Relaxed structures: BaBr2

In BaBr2, one Ba atom in 9 (site 1 of 2) was replaced by Sr, Cs or La. All runs used one cell of 27 atoms, in which the atoms and the lattice relaxed.

BaBr2 (P31m), relaxed in PBEsol (GPAW):
{"group": "P31m", "cell": {"a": 8.427, "c": 4.805}, "sites": [["Ba", "1a", 0, 0, 0.0002], ["Ba", "2b", "1/3", "2/3", 0.4996], ["Br", "3c", 0, 0.4092, 0], ["Br", "3c", 0, 0.7436, 0.5002]]}

Sr substituting for Ba (site 1 of 2) in BaBr2 (P31m), 1 in 9, relaxed in r2SCAN (VASP):
{"group": "R3m", "cell": {"a": 14.765, "c": 14.455}, "sites": [["Ba", "3a", 0, 0, 0.3304], ["Ba", "3a", 0, 0, 0.6691], ["Ba", "18c", 0.0002, 0.3339, 0.5], ["Br", "9b", 0.084, 0.1679, 0.8414], ["Br", "9b", 0.0847, 0.1693, 0.1585], ["Br", "9b", 0.0853, 0.1706, 0.5001], ["Br", "9b", 0.1956, 0.3912, 0.6684], ["Br", "9b", 0.1965, 0.3931, 0.3332], ["Br", "9b", 0.1987, 0.3974, 0.9982], ["Sr", "3a", 0, 0, 0.0007]]}

Sr substituting for Ba (site 1 of 2) in BaBr2 (P31m), 1 in 9, relaxed in PBEsol (GPAW):
{"group": "R3m", "cell": {"a": 14.567, "c": 14.242}, "sites": [["Ba", "3a", 0, 0, 0.3303], ["Ba", "3a", 0, 0, 0.6692], ["Ba", "18c", 0.0002, 0.3339, 0.4999], ["Br", "9b", 0.0839, 0.1678, 0.8415], ["Br", "9b", 0.0846, 0.1691, 0.1585], ["Br", "9b", 0.0853, 0.1705, 0.5002], ["Br", "9b", 0.1958, 0.3916, 0.6683], ["Br", "9b", 0.1966, 0.3931, 0.3332], ["Br", "9b", 0.1986, 0.3973, 0.9984], ["Sr", "3a", 0, 0, 0.0007]]}

Cs substituting for Ba (site 1 of 2) in BaBr2 (P31m), 1 in 9, relaxed in r2SCAN (VASP):
{"group": "R3m", "cell": {"a": 14.877, "c": 14.786}, "sites": [["Ba", "3a", 0, 0, 0.3345], ["Ba", "3a", 0, 0, 0.6641], ["Ba", "18c", 0.0018, 0.3347, 0.1668], ["Br", "9b", 0.0851, 0.1701, 0.4978], ["Br", "9b", 0.0882, 0.1764, 0.1788], ["Br", "9b", 0.0885, 0.177, 0.8239], ["Br", "9b", 0.1928, 0.3856, 0.6622], ["Br", "9b", 0.1941, 0.3882, 0.0024], ["Br", "9b", 0.1983, 0.3966, 0.3349], ["Cs", "3a", 0, 0, 0.0007]]}

Cs substituting for Ba (site 1 of 2) in BaBr2 (P31m), 1 in 9, relaxed in PBEsol (GPAW):
{"group": "R3m", "cell": {"a": 14.675, "c": 14.529}, "sites": [["Ba", "3a", 0, 0, 0.3344], ["Ba", "3a", 0, 0, 0.6644], ["Ba", "18c", 0.0017, 0.3347, 0.1669], ["Br", "9b", 0.085, 0.1701, 0.498], ["Br", "9b", 0.088, 0.176, 0.1775], ["Br", "9b", 0.0882, 0.1763, 0.8248], ["Br", "9b", 0.1927, 0.3854, 0.6626], ["Br", "9b", 0.1947, 0.3894, 0.0022], ["Br", "9b", 0.1982, 0.3964, 0.3348], ["Cs", "3a", 0, 0, 0.0004]]}

La substituting for Ba (site 1 of 2) in BaBr2 (P31m), 1 in 9, relaxed in r2SCAN (VASP):
{"group": "R3m", "cell": {"a": 14.834, "c": 14.204}, "sites": [["Ba", "3a", 0, 0, 0.3319], ["Ba", "3a", 0, 0, 0.67], ["Ba", "18c", 0.0001, 0.3344, 0.8329], ["Br", "9b", 0.0838, 0.1675, 0.1566], ["Br", "9b", 0.0843, 0.1686, 0.8425], ["Br", "9b", 0.0857, 0.1715, 0.5019], ["Br", "9b", 0.1963, 0.3926, 0.3336], ["Br", "9b", 0.1987, 0.3973, 0.6681], ["Br", "9b", 0.199, 0.3981, 0.9978], ["La", "3a", 0, 0, 0.9991]]}

La substituting for Ba (site 1 of 2) in BaBr2 (P31m), 1 in 9, relaxed in PBEsol (GPAW):
{"group": "R3m", "cell": {"a": 14.639, "c": 13.961}, "sites": [["Ba", "3a", 0, 0, 0.3322], ["Ba", "3a", 0, 0, 0.6702], ["Ba", "18c", 0.0004, 0.3346, 0.8328], ["Br", "9b", 0.0835, 0.1671, 0.1564], ["Br", "9b", 0.0844, 0.1687, 0.8429], ["Br", "9b", 0.0859, 0.1718, 0.5022], ["Br", "9b", 0.1964, 0.3929, 0.3336], ["Br", "9b", 0.199, 0.3979, 0.9978], ["Br", "9b", 0.1996, 0.3992, 0.6678], ["La", "3a", 0, 0, 0.999]]}
